Relaxed structures: amorphous Ta52Ba25Zr15Si8 oxide

A learned potential made each cell by melting and quenching, and DFT then relaxed it at 0 K.

A cell of the glass, with its volume free (Ba8O69Si3Ta18Zr5), relaxed in r2SCAN+rVV10:
103
Lattice="11.5051 0 0 0 11.5051 0 0 0 11.5051" pbc="T T T"
O 2.358 2.462 0.467
Ba 6.161 5.544 0.468
O 7.874 2.024 0.631
Ta 2.573 6.297 0.564
O 4.24 7.434 0.624
O 10.41 7.742 0.852
O 1.563 7.983 1.018
Ba 6.714 10.65 1.073
Si 8.828 7.545 1.152
Zr 9.896 2.174 1.336
O 3.667 4.833 1.267
O 10.44 0.172 1.386
O 5.488 3.041 1.379
O 11.49 3.403 1.463
O 8.429 6.071 1.635
Ta 3.551 2.833 1.817
O 4.085 1.059 2.224
O 1.481 5.884 2.216
O 8.364 8.708 2.181
O 8.686 3.619 2.264
Ta 0.249 7.569 2.362
O 11.36 9.522 2.61
Ba 2.651 10.107 2.593
Ta 6.931 2.846 2.65
O 6.821 0.931 2.889
O 10.639 6.076 3.038
O 6.528 4.727 3.134
O 9.899 1.581 3.331
O 5.204 10.22 3.309
Ta 10.727 11.242 3.261
O 2.497 3.209 3.355
Zr 0.493 4.545 3.539
Zr 8.46 5.354 3.535
O 0.963 0.374 3.637
Ta 5.201 0.431 3.937
O 1.373 7.984 3.914
O 9.022 10.509 3.888
O 7.669 7.079 4.012
O 5.478 2.582 4.227
Ta 8.636 8.691 4.317
O 7.932 2.954 4.537
O 3.429 0.638 4.615
O 0.318 2.783 4.692
Ba 4.234 5.004 4.742
O 10.278 8.052 4.865
O 9.87 4.558 4.998
O 1.177 5.532 5.036
Ta 1.974 1.799 5.061
Zr 9.83 2.265 5.272
O 10.534 0.289 5.524
O 6.09 0.493 5.657
Zr 0.689 7.546 5.743
O 3.408 9.664 5.948
Ta 6.651 2.345 5.967
O 5.335 7.047 6.031
O 7.701 8.917 5.954
O 2.813 3.066 6.069
O 6.175 4.213 6.381
O 8.265 6.216 6.421
O 1.545 0.578 6.508
O 0.729 9.471 6.55
O 8.381 1.784 6.655
O 2.539 7.045 6.731
Ta 9.724 5.118 6.88
Ta 4.035 8.208 6.874
O 10.652 3.36 7.067
Ta 6.977 7.493 7.147
O 11.086 6.337 7.186
Ta 11.108 11.017 7.216
Ta 2.514 10.683 7.5
O 5.671 8.855 7.709
O 6.088 2.227 7.839
O 3.944 0.095 8.044
Ba 1.763 4.742 7.965
O 9.748 10.144 7.965
Ba 7.19 11.14 8.072
O 10.752 1.133 8.253
O 8.633 4.211 8.261
Ta 6.091 4.19 8.367
O 6.381 6.083 8.437
O 3.293 8.996 8.559
O 4.319 4.269 8.715
O 7.955 8.152 8.678
O 1.068 10.778 8.736
Ta 9.942 2.712 8.894
O 8.382 1.793 9.544
O 1.57 2.604 9.528
O 10.962 4.186 9.64
Ba 3.951 1.793 9.812
O 6.54 3.485 10.225
O 2.759 7.078 10.229
Si 7.548 8.649 10.155
O 5.903 8.8 10.36
O 6.184 0.782 10.547
Ta 3.964 8.575 10.482
O 8.267 10.023 10.529
Si 7.194 2.013 10.638
Ba 10.869 10.153 10.748
O 10.611 2.09 10.843
Ta 0.709 3.32 10.976
O 1.512 5.052 11.061
O 7.96 7.534 11.258
O 3.35 10.026 11.33

A cell of the glass, with its volume free (Ba9O68Si2Ta18Zr5), relaxed in r2SCAN+rVV10:
102
Lattice="11.7043 0 0 0 11.7043 0 0 0 11.7043" pbc="T T T"
O 8.106 0.424 0.226
O 0.381 4.306 0.219
O 9.111 7.914 0.582
O 3.432 9.91 0.738
Ta 1.343 11.025 0.658
O 11.614 0.391 0.762
O 6.971 3.014 0.774
Ta 1.701 5.362 0.975
O 5.139 7.602 1.121
Ta 6.684 1.094 1.152
O 5.772 5.286 1.339
Zr 7.352 7.107 1.489
O 5.391 11.385 1.495
O 8.577 5.493 1.72
Ta 5.232 9.369 1.722
O 0.571 9.555 1.681
O 0.98 6.888 1.786
Ba 9.661 10.32 1.819
Si 6.152 3.867 1.936
O 7.075 9.098 2.114
O 2.12 0.072 2.314
O 5.079 2.667 2.336
O 2.265 4.331 2.345
Ba 0.404 2.32 2.472
O 9.412 3.251 2.748
O 7.333 1.181 2.919
Ta 0.903 8.338 3.104
O 9.983 0.718 3.276
O 6.891 3.908 3.41
O 4.554 9.311 3.464
Ta 8.801 5.062 3.583
O 7.374 6.601 3.626
O 10.568 5.484 3.77
O 11.015 8.361 3.901
O 2.439 7.398 4.046
Ta 8.913 1.945 4.101
O 1.896 9.711 4.137
O 4.688 0.674 4.281
Ta 5.646 2.247 4.251
Zr 2.692 11.698 4.263
O 2.14 1.92 4.399
Ba 2.583 5.057 4.828
Ta 3.513 8.701 5.028
O 0.255 3.408 5.139
O 9.02 3.772 5.114
O 7.197 1.793 5.282
O 4.699 3.376 5.366
O 5.173 7.526 5.41
Ta 7.193 7.174 5.49
O 0.854 0.106 5.732
O 9.951 1.527 5.717
O 8.858 6.139 5.698
O 7.862 8.803 5.698
Ta 10.828 4.789 5.781
O 3.586 10.441 5.761
O 9.887 10.537 5.809
O 0.293 6.178 5.993
Ta 1.384 2.083 6.209
Ba 7.095 11.161 6.469
Ba 10.485 8.232 6.567
Ta 10.721 0.139 6.743
O 3.153 7.997 6.841
O 3.094 1.43 6.863
O 1.97 3.712 7.083
O 6.627 6.492 7.222
O 4.154 5.395 7.445
Zr 3.991 3.231 7.467
O 10.535 4.314 7.543
Ta 4.78 7.152 7.555
O 0.321 1.508 7.714
O 5.62 9.129 7.669
Ba 8.006 4.196 7.764
O 9.269 0.49 8.043
O 5.874 2.657 7.962
Ba 2.338 10.843 8.067
O 11.366 10.372 8.201
O 7.123 11.147 9.184
O 7.796 8.491 9.283
O 3.692 2.911 9.409
Ba 0.654 3.462 9.371
Ta 6.209 9.572 9.421
O 4.847 7.451 9.467
O 4.413 10.717 9.521
O 10.553 8.334 9.707
Si 11.065 9.904 9.765
Ta 8.931 0.723 9.895
O 7.713 2.233 9.892
Zr 5.666 2.749 9.942
O 9.278 5.763 9.926
O 5.871 4.672 10.204
O 10.331 1.823 10.256
Ta 8.922 7.472 10.445
O 9.822 10.716 10.439
O 0.734 10.089 10.623
Zr 5.071 6.209 11.129
O 2.587 0.335 11.151
O 7.082 6.882 11.198
O 5.334 1.21 11.304
O 5.8 9.729 11.338
Ta 4.288 11.248 11.309
O 3.11 5.688 11.464
Ba 9.367 3.813 11.673

A cell of the glass, with its volume free (Ba8O64Si3Ta16Zr5), relaxed in r2SCAN+rVV10:
96
Lattice="11.2648 0 0 0 11.2648 0 0 0 11.2648" pbc="T T T"
Si 10.906 4.825 0.066
O 0.883 5.836 0.356
O 3.288 7.105 0.368
O 8.187 9.909 0.472
Zr 10.6 1.815 0.583
O 6.706 0.789 0.826
Ba 3.005 4.338 0.916
Ta 2.979 0.848 1.011
Ta 7.368 2.563 1.146
O 7.731 4.578 1.121
O 1.62 8.73 1.227
O 1.353 1.9 1.287
O 3.947 10.311 1.378
Ta 6.471 6.402 1.548
O 10.406 4.431 1.587
O 8.315 7.008 1.564
O 5.537 8.014 1.747
Ta 3.574 8.447 1.688
O 10.904 0.058 1.814
O 4.235 1.887 1.849
Ba 10.072 8.886 1.949
O 9.087 1.922 2.075
O 5.064 5.182 2.098
Ta 9.067 5.472 2.635
O 2.423 0.254 2.95
O 6.966 2.793 3.062
Ta 0.597 0.302 3.363
O 7.162 5.724 3.394
O 3.405 7.692 3.368
Ba 5.37 0.178 3.516
O 10.178 6.605 3.53
Zr 5.591 4.258 3.825
O 9.109 4.112 3.978
O 10.748 1.686 4.148
Ta 8.834 2.123 4.071
O 3.427 4.386 4.226
O 0.175 10.008 4.158
O 7.77 0.723 4.521
Ba 0.572 4.233 4.518
Zr 3.436 6.439 5.023
O 5.216 2.521 5.068
O 1.566 6.444 5.08
O 4.493 9.547 5.29
O 5.412 5.397 5.423
O 2.202 2.225 5.662
O 8.532 8.434 5.949
O 8.933 2.695 5.993
Ta 3.672 3.193 5.974
Ba 0.161 8.278 6.077
Ba 7.938 5.874 6.263
O 3.026 4.855 6.843
O 11.172 3.921 6.907
O 3.543 7.475 6.863
O 9.141 11.068 6.903
Ta 4.698 9.158 7.011
Ba 6.917 1.559 7.139
O 6.351 10.303 7.143
Si 9.856 3.134 7.294
Ta 8.139 9.53 7.321
O 6.141 7.833 7.471
O 10.153 6.652 7.568
O 4.149 2.451 7.718
O 10.362 1.755 8.028
O 3.514 10.251 8.063
O 8.801 3.817 8.298
O 10.121 9.291 8.323
O 0.993 11.047 8.339
Ta 3.219 5.992 8.422
Ba 1.521 2.589 8.598
Ta 10.277 11.207 8.64
O 6.267 3.798 8.694
O 7.728 6.232 8.936
O 7.971 8.615 9.091
O 1.605 6.393 9.17
O 4.433 7.188 9.235
Zr 9.618 7.273 9.233
Si 2.278 10.394 9.15
O 8.302 11.231 9.269
Ta 6.288 7.549 9.431
O 3.686 4.515 9.474
O 5.776 1.003 9.577
Ta 4.933 2.663 9.59
O 1.93 8.875 9.557
Zr 7.74 4.397 9.977
O 5.871 9.265 10.238
O 10.642 0.463 10.431
O 9.706 5.472 10.458
O 2.534 11.237 10.491
Ta 7.064 10.76 10.646
O 3.437 2.247 10.723
O 0.17 3.422 10.718
O 10.847 7.994 10.779
O 6.299 6.22 10.908
Ta 1.418 7.632 10.91
O 8.696 2.639 10.969
O 6.055 3.285 11.124

A cell of the glass, with its volume free (Ba8O69Si3Ta18Zr5), relaxed in r2SCAN+rVV10:
103
Lattice="11.3896 0 0 0 11.3896 0 0 0 11.3896" pbc="T T T"
Ta 2.334 4.835 0.109
Ta 10.325 3.518 0.18
O 2.786 6.698 0.151
Ta 11.119 0.092 0.312
O 6.406 6.833 0.258
O 3.313 3.371 0.78
Ta 7.425 10.93 0.781
Ba 6.386 3.434 0.918
O 8.067 9.077 0.926
O 10.834 9.917 1.334
Ba 3.382 0.481 1.414
Ta 8.035 6.955 1.366
O 0.817 1.064 1.471
O 9.048 2.765 1.45
O 3.845 8.829 1.541
O 9.977 7.364 1.637
O 10.633 4.663 1.829
O 5.869 0.227 1.923
O 1.781 5.178 2.025
O 7.948 5.212 2.062
O 4.267 5.581 2.121
Ta 3.126 7.247 2.052
O 1.338 7.723 2.366
O 8.02 10.903 2.741
Ta 3.407 3.961 2.847
Zr 11.336 6.396 2.901
Zr 9.588 9.296 2.852
O 4.927 2.922 2.959
O 2.121 2.525 3.122
Ta 9.385 3.769 3.144
O 8.034 7.793 3.171
O 10.402 0.257 3.393
O 1.862 10.977 3.432
Ta 0.774 1.179 3.503
Ta 5.944 10.973 3.725
O 10.848 2.817 3.842
O 5.663 9.162 3.751
O 8.149 2.456 3.939
O 9.565 5.452 4.066
O 3.428 7.227 4.077
O 10.672 8.171 4.156
O 4.339 0.273 4.29
O 6.076 6.467 4.479
Ta 8.906 0.696 4.576
O 0.848 5.618 4.615
O 3.405 4.509 4.691
Zr 8.051 6.652 4.939
O 9.169 10.044 4.925
O 7.029 0.281 5.163
Ta 5.068 7.919 5.2
O 1.264 1.131 5.304
Ba 5.69 2.961 5.388
Ta 2.442 6.116 5.41
Zr 2.485 10.755 5.399
O 3.876 9.345 5.745
O 7.658 4.813 5.846
O 0.594 9.971 5.989
O 9.699 1.258 6.066
Ta 10.336 9.022 6.138
O 6.7 8.35 6.169
O 9.382 7.344 6.316
O 1.686 7.673 6.272
Ba 0.607 3.181 6.358
O 4.184 6.702 6.526
O 3.116 0.467 7.095
O 2.235 5.1 7.078
Si 8.249 4.454 7.295
O 9.775 3.977 7.352
O 9.24 9.872 7.536
O 4.93 4.292 7.697
Zr 7.165 9.607 7.699
Si 1.524 8.26 7.776
O 7.297 3.208 7.853
O 11.308 8.228 8.025
O 8.027 5.733 8.293
Ta 3.715 5.764 8.255
O 2.125 9.684 8.267
O 7.295 0.179 8.486
O 0.951 1.477 8.478
O 5.341 10.112 8.478
Ba 9.465 1.468 8.633
Ta 2.228 0.192 8.696
Si 5.938 3.545 8.738
O 2.341 7.188 8.726
Ba 10.78 5.761 8.788
O 5.303 2.138 9.144
O 5.157 6.749 9.094
O 7.429 8.272 9.166
Ta 5.76 0.286 9.608
O 3.137 4.722 9.738
Ta 7.018 6.49 9.816
O 3.661 0.269 10.004
O 6.335 4.542 9.951
O 9.251 4.014 10.241
Ba 9.852 8.864 10.225
Ba 3.966 8.732 10.329
O 0.807 10.82 10.359
O 8.732 6.601 10.843
O 10.826 1.873 10.851
O 0.567 4.516 10.892
O 6.87 1.128 11.046
O 6.034 10.244 11.006
O 9.155 11.281 11.251

A cell of the glass, with its volume free (Ba9O68Si2Ta18Zr5), relaxed in r2SCAN+rVV10:
102
Lattice="11.5656 0 0 0 11.5656 0 0 0 11.5656" pbc="T T T"
Ta 7.642 2.377 0.03
O 3.673 0.848 0.205
O 1.812 4.212 0.224
O 9.887 11.038 0.511
O 8.995 8.164 0.674
Zr 2.465 2.341 0.911
O 5.492 8.275 0.876
O 0.667 1.294 1.006
O 8.812 1.517 1.218
Ta 10.604 9.129 1.184
Ba 7.348 10.388 1.2
Ba 9.784 5.761 1.53
O 4.147 3.32 1.56
O 6.722 5.849 1.582
O 0.082 7.703 1.631
O 6.835 3.112 1.744
Ba 2.3 6.294 1.745
Ta 10.643 0.653 1.793
O 2.93 8.774 1.898
O 0.089 10.559 2.189
O 5.045 10.702 2.205
Si 5.415 3.206 2.53
O 10.556 2.676 2.599
Ta 4.6 8.735 2.686
O 1.856 3.043 2.866
O 9.315 9.349 2.892
O 0.219 5.289 3.073
O 4.34 6.892 3.274
O 6.51 8.299 3.284
O 5.409 1.839 3.458
Ta 0.238 3.556 3.619
Zr 6.319 6.347 3.587
O 10.02 0.355 3.741
O 5.473 4.355 3.679
Ta 4.688 0.031 3.834
O 2.987 0.627 3.752
O 8.337 5.393 3.779
O 7.34 11.322 3.883
Ba 8.048 2.346 4.211
Ta 8.873 10.379 4.326
O 4.217 9.7 4.381
O 10.314 4.215 5.117
Ba 1.006 11.284 5.103
Si 9.148 5.397 5.17
O 0.622 2.524 5.325
Ba 3.465 3.44 5.297
O 6.242 6.573 5.634
O 9.626 6.874 5.572
O 5.258 0.176 5.713
O 8.027 9.258 5.74
O 10.312 10.056 5.753
O 1.27 5.127 6.054
O 8.164 4.758 6.325
Ba 5.502 9.132 6.587
Ta 9.569 8.499 6.694
Ta 11.422 3.58 6.797
O 3.208 1.328 6.921
O 7.491 1.172 6.99
O 5.475 3.111 7.025
O 11.511 7.964 6.965
Ta 5.687 1.148 7.275
Ta 6.93 5.916 7.261
Ta 0.927 6.443 7.355
O 2.685 7.186 7.533
O 10.034 2.781 7.694
O 10.856 5.215 7.701
O 7.949 7.391 7.724
O 0.601 0.407 7.831
O 5.109 5.719 7.919
O 1.316 3.165 8.031
Ta 2.125 1.212 8.42
O 9.571 9.234 8.41
O 5.657 11.245 8.51
Ba 9.463 0.321 8.603
O 7.291 4.668 8.82
Zr 5.258 3.877 8.948
O 4.824 8.082 8.95
O 4.753 1.899 9.098
O 1.322 5.875 9.189
Zr 9.385 4.298 9.314
Ta 3.481 6.604 9.259
O 3.371 4.566 9.411
O 3.007 11.402 9.377
O 9.745 6.216 9.898
O 8.632 2.347 9.987
Ta 1.382 4.032 9.979
O 2.017 2.202 10.222
O 11.124 3.799 10.236
Zr 9.171 8.085 10.155
O 7.371 9.322 10.248
Ta 4.786 0.282 10.312
O 7.347 6.92 10.559
Ta 5.809 8.304 10.591
O 5.016 6.144 10.656
O 2.772 7.517 10.652
O 4.872 10.058 10.816
O 5.999 3.574 10.858
O 10.974 9.003 10.862
O 6.482 0.899 11.161
O 8.374 4.382 11.362
Ta 6.654 5.367 11.402
Ba 2.056 9.962 11.449

A cell of the glass, with its volume free (Ba8O64Si3Ta16Zr5), relaxed in r2SCAN+rVV10:
96
Lattice="11.3739 0 0 0 11.3739 0 0 0 11.3739" pbc="T T T"
O 6.204 8.274 0.029
O 5.371 1.537 0.067
Ta 4.347 3.225 0.061
O 4.14 5.135 0.255
O 10.416 4.816 0.374
O 8.984 8.44 0.359
Ba 4.114 10.329 0.367
O 1.424 6.352 0.636
Si 11.187 0.918 0.706
O 10.385 2.241 1.213
Ta 7.69 7.453 1.166
Ba 8.367 11.01 1.442
O 7.732 3.908 1.61
O 3.687 2.831 1.748
O 5.705 6.605 1.964
O 11.193 11.284 2.001
Ta 10.963 3.974 2.107
Ba 11.121 7.906 2.13
O 8.733 6.305 2.273
O 1.247 3.157 2.379
O 6.782 1.072 2.733
Ba 2.791 5.483 2.731
O 7.321 8.657 2.669
O 2.758 11.235 2.671
O 2.199 8.134 2.774
O 4.577 9.176 2.858
O 0.182 5.507 2.979
Zr 2.578 1.877 3.342
O 9.699 3.626 3.468
Ta 5.526 7.645 3.538
Zr 8.088 4.834 3.594
O 9.484 9.691 3.566
Ta 2.758 9.614 3.668
Zr 10.972 11.214 4.067
O 4.48 1.479 4.209
Ta 6.286 1.705 4.306
O 0.941 1.297 4.378
O 6.661 3.574 4.39
O 7.188 6.737 4.429
Ta 8.283 8.587 4.516
O 1.042 9.834 4.523
O 9.217 0.928 4.62
O 4.402 6.665 4.589
O 2.699 3.404 4.817
O 9.727 7.42 4.915
O 6.25 9.028 4.905
O 3.642 9.605 5.441
O 8.928 4.916 5.57
O 6.743 0.361 5.726
Ba 10.858 2.941 5.826
O 8.331 9.59 6.1
Ta 5.333 10.256 6.116
O 10.654 10.991 6.189
Ta 8.851 0.132 6.384
Si 2.946 3.587 6.389
Ta 9.731 6.327 6.513
O 4.256 0.435 6.71
Ba 5.943 5.687 6.717
O 2.394 5.084 6.755
O 0.203 7.181 6.807
O 4.466 3.339 6.975
O 9.058 1.826 7.29
Ba 1.409 10.097 7.321
O 2.201 2.465 7.351
O 8.344 6.945 7.473
O 10.714 5.019 7.685
O 5.581 9.473 7.68
Ta 1.207 6.021 7.932
Ta 4.082 1.631 8.096
O 8.812 10.913 8.312
O 0.166 0.819 8.525
O 2.311 7.349 8.653
O 5.803 1.423 8.874
O 2.878 0.533 9.024
Zr 9.658 1.092 9.228
O 1.231 4.4 9.222
O 5.465 6.504 9.174
Ba 7.668 8.831 9.194
Zr 1.351 2.124 9.476
O 8.807 4.671 9.609
O 0.086 6.605 9.652
O 10.756 2.848 9.827
O 3.386 2.848 9.877
Ta 10.683 4.769 9.879
Si 6.508 1.116 10.331
O 7.903 2.035 10.459
O 6.023 3.828 10.569
Ta 1.75 7.486 10.64
O 6.808 10.956 10.61
Ta 5.211 6.648 10.946
O 10.188 0.208 10.978
O 3.657 7.779 11.002
Ta 7.758 4.042 11.15
O 1.167 9.107 11.122
O 1.223 1.312 11.343
O 7.236 5.964 11.276
